Relaxed crystal structures

Na4Mg3Sb2O10 (P1), relaxed in r2SCAN:
{"group": "P1", "cell": {"a": 5.285, "b": 8.058, "c": 5.842, "alpha": 84.57, "beta": 72.18, "gamma": 70.91}, "sites": [["Na", "1a", 0.848, 0.97, 0.5], ["Na", "1a", 0.2228, 0.1664, 0.5226], ["Na", "1a", 0.6206, 0.4103, 0.5053], ["Na", "1a", 0.0265, 0.5934, 0.5014], ["Mg", "1a", 0.0037, -0.0189, -0.0103], ["Mg", "1a", 0.8026, 0.3826, -0.0016], ["Mg", "1a", 0.2012, 0.5868, -0.0123], ["Sb", "1a", 0.5963, 0.7739, 0.0167], ["Sb", "1a", 0.3975, 0.1913, 0.0001], ["O", "1a", 0.5888, -0.0116, 0.1948], ["O", "1a", 0.7973, 0.5887, 0.1996], ["O", "1a", 0.3981, 0.3728, 0.2018], ["O", "1a", 0.0189, 0.1842, 0.1936], ["O", "1a", 0.2088, 0.7857, 0.19], ["O", "1a", 0.4116, -0.0141, 0.8128], ["O", "1a", 0.2163, 0.3711, 0.7948], ["O", "1a", 0.6042, 0.5891, 0.8113], ["O", "1a", 0.966, 0.7846, 0.812], ["O", "1a", 0.7833, 0.1832, 0.801]]}

Na4Mg3Sb2O10 (C2/m), relaxed in r2SCAN:
{"group": "C2/m", "cell": {"a": 5.28, "b": 15.357, "c": 5.697, "beta": 107.22}, "sites": [["Na", "4h", 0, 0.0951, 0.5], ["Na", "4h", 0, 0.3033, 0.5], ["Mg", "2a", 0, 0, 0], ["Mg", "4g", 0, 0.2001, 0], ["Sb", "4g", 0, 0.3972, 0], ["O", "4i", 0.2204, 0.5, 0.1931], ["O", "8j", 0.2262, 0.3054, 0.2067], ["O", "8j", 0.244, 0.102, 0.1908]]}

Na4Mg3Sb2O10 (P-1), relaxed in r2SCAN:
{"group": "P-1", "cell": {"a": 5.334, "b": 8.097, "c": 6.517, "alpha": 69.29, "beta": 106.33, "gamma": 70.66}, "sites": [["Na", "2i", 0.7987, 0.3813, 0.4969], ["Na", "2i", 0.5997, 0.8039, 0.5051], ["Mg", "1a", 0, 0, 0], ["Mg", "2i", 0.8062, 0.3943, 0.0071], ["Sb", "2i", 0.6, 0.792, -0.0006], ["O", "2i", 0.7575, 0.9194, 0.1949], ["O", "2i", 0.9677, 0.5268, 0.2096], ["O", "2i", 0.5656, 0.3157, 0.1964], ["O", "2i", 0.1952, 0.1226, 0.191], ["O", "2i", 0.3901, 0.7213, 0.1982]]}

Na4Mg3Sb2O10 (C2), relaxed in r2SCAN:
{"group": "C2", "cell": {"a": 5.331, "b": 15.297, "c": 5.741, "beta": 108.39}, "sites": [["Na", "2b", 0, 0.093, 0.5], ["Na", "2b", 0, 0.3017, 0.5], ["Na", "2b", 0, 0.4957, 0.5], ["Na", "2b", 0, 0.7143, 0.5], ["Mg", "2a", 0, -0.0014, 0], ["Mg", "2a", 0, 0.1995, 0], ["Mg", "2a", 0, 0.8026, 0], ["Sb", "2a", 0, 0.3953, 0], ["Sb", "2a", 0, 0.6039, 0], ["O", "4c", 0.217, 0.5022, 0.1949], ["O", "4c", 0.2248, 0.3027, 0.1984], ["O", "4c", 0.229, 0.6945, 0.2068], ["O", "4c", 0.2514, 0.1003, 0.1974], ["O", "4c", 0.2547, 0.901, 0.1914]]}

Na4Mg3Sb2O10 (P1), relaxed in r2SCAN:
{"group": "P1", "cell": {"a": 5.308, "b": 8.113, "c": 5.725, "alpha": 72.15, "beta": 80.72, "gamma": 70.81}, "sites": [["Na", "1a", 0.705, 0.09, 0.5], ["Na", "1a", 0.4755, 0.5163, 0.5109], ["Na", "1a", 0.0769, 0.2926, 0.5053], ["Na", "1a", 0.8934, 0.7065, 0.5044], ["Mg", "1a", -0.016, -0.0015, 0.0005], ["Mg", "1a", 0.7813, 0.3993, 0.0051], ["Mg", "1a", 0.1807, 0.6028, -0.0012], ["Sb", "1a", 0.5804, 0.7916, 0.007], ["Sb", "1a", 0.3775, 0.2045, 0.0091], ["O", "1a", 0.6253, 0.9611, 0.1985], ["O", "1a", 0.8218, 0.5694, 0.2155], ["O", "1a", 0.4327, 0.3453, 0.2125], ["O", "1a", 0.0454, 0.1652, 0.1952], ["O", "1a", 0.2471, 0.7595, 0.1943], ["O", "1a", 0.3422, 0.0417, 0.8117], ["O", "1a", 0.1432, 0.4304, 0.8], ["O", "1a", 0.539, 0.6428, 0.8095], ["O", "1a", 0.9023, 0.838, 0.8112], ["O", "1a", 0.709, 0.2395, 0.8046]]}

NaMgSbO4 (Pc), relaxed in r2SCAN:
{"group": "Pc", "cell": {"a": 5.955, "b": 6.108, "c": 5.269, "beta": 74.6}, "sites": [["Na", "2a", 0.5, 0.1964, 0.083], ["Mg", "2a", -0.0104, 0.1175, 0.2995], ["Sb", "2a", 0.0156, 0.3646, 0.7861], ["O", "2a", 0.1905, 0.1319, 0.8982], ["O", "2a", 0.191, 0.3834, 0.4013], ["O", "2a", 0.8159, 0.8602, 0.1969], ["O", "2a", 0.8318, 0.6114, 0.6673]]}

NaMgSbO4 (P-1), relaxed in r2SCAN:
{"group": "P-1", "cell": {"a": 5.247, "b": 6.155, "c": 5.904, "alpha": 103, "beta": 99.73, "gamma": 89.32}, "sites": [["Na", "2i", 0.3036, 0.243, 0.4935], ["Mg", "2i", 0.2456, 0.1095, -0.0207], ["Sb", "2i", 0.753, 0.3643, -0.0017], ["O", "2i", 0.9542, 0.1796, 0.183], ["O", "2i", 0.4421, 0.9029, 0.1895], ["O", "2i", 0.4595, 0.4308, 0.1869], ["O", "2i", 0.9492, 0.6498, 0.1839]]}

NaMgSbO4 (P1), relaxed in r2SCAN:
{"group": "P1", "cell": {"a": 5.259, "b": 6.176, "c": 6.218, "alpha": 70.26, "beta": 77.86, "gamma": 89.63}, "sites": [["Na", "1a", 0.055, 0.885, 0.494], ["Na", "1a", 0.526, 0.4726, 0.489], ["Mg", "1a", 0.2859, 0.1292, -0.0145], ["Mg", "1a", 0.7817, 0.8973, -0.0068], ["Sb", "1a", 0.7856, 0.3759, -0.0074], ["Sb", "1a", 0.2829, 0.6447, -0.0035], ["O", "1a", 0.9074, 0.0885, 0.1705], ["O", "1a", 0.3946, 0.8063, 0.1851], ["O", "1a", 0.4124, 0.3416, 0.1789], ["O", "1a", 0.9058, 0.561, 0.1745], ["O", "1a", 0.1671, 0.9316, 0.811], ["O", "1a", 0.6638, 0.2146, 0.8103], ["O", "1a", 0.6591, 0.6832, 0.8084], ["O", "1a", 0.1612, 0.4673, 0.8068]]}
